Crystal record: Li5InF8 (I-4m2)

Li5InF8 was modelled from Ag5InF8 (I-4; itself a constructed crystal) by replacing Ag by Li.

Structure relaxed by PBEsol in our DFT code. Also run on that structure: the hybrid HSE06 (VASP). Relaxed separately: the machine-learned potential SevenNet-0.

Computing times, on virtual CPUs of a shared AMD EPYC server
Method | k-points | One run
PBEsol (our DFT code) | 6×6×6 | 39 s on 1 CPU
r2SCAN (our DFT code) | 6×6×6 | 22 s on 1 CPU
mTASK (VASP) | 6×6×6 | not given
HSE06 (VASP) | 3×3×3 | not given
HISS (our DFT code) | 6×6×6 | 66 s on 4 CPUs
HSE06 (our DFT code) | 6×6×6 | 58 s on 4 CPUs
SevenNet-0 | n/a | under 1 s on 1 CPU
One run is the wall time to compute the 14-atom cell from scratch, at fixed geometry with those k-points, plus any analysis of its bands, orbitals and charges, which differs between methods.

A machine-learned potential finds that this structure, once disturbed, distorts and gains at least 9 meV per atom.

The crystal is tetragonal (I-4m2). Its primitive cell in extended XYZ format, in Å:
14
Lattice="-3.2297 3.2297 3.1925 3.2297 -3.2297 3.1925 3.2297 3.2297 -3.1925" pbc="T T T"
F 0 1.973 0.426
F 1.256 3.23 2.766
F 0 4.486 0.426
F -1.256 3.23 2.766
F 0 1.245 4.218
F 1.984 3.23 -1.025
F 3.23 1.984 1.025
F 1.245 0 2.167
Li 0 0 0
Li 0 1.607 2.304
Li 1.622 3.23 0.888
Li 3.23 1.622 -0.888
Li 1.607 0 4.081
In 3.23 0 1.596

In has 8 F at 2.06 to 2.38 Å.

Method | Band gap (eV) | Formation energy (eV/atom) | Volume per atom (Å³) | Bulk modulus (GPa)
PBEsol | 5.19 | −2.795 | 9.51 | 78
HSE06 | 7.60 | n/a | n/a | n/a
SevenNet-0 | n/a | −2.767 | 10.00 | n/a

In PBEsol the gap is indirect; the valence edge is mainly F p.

At 0 K, PBEsol finds no imaginary vibration at the zone centre, though SevenNet-0 finds it unstable, with imaginary vibration at the zone centre (down to 34i cm⁻¹).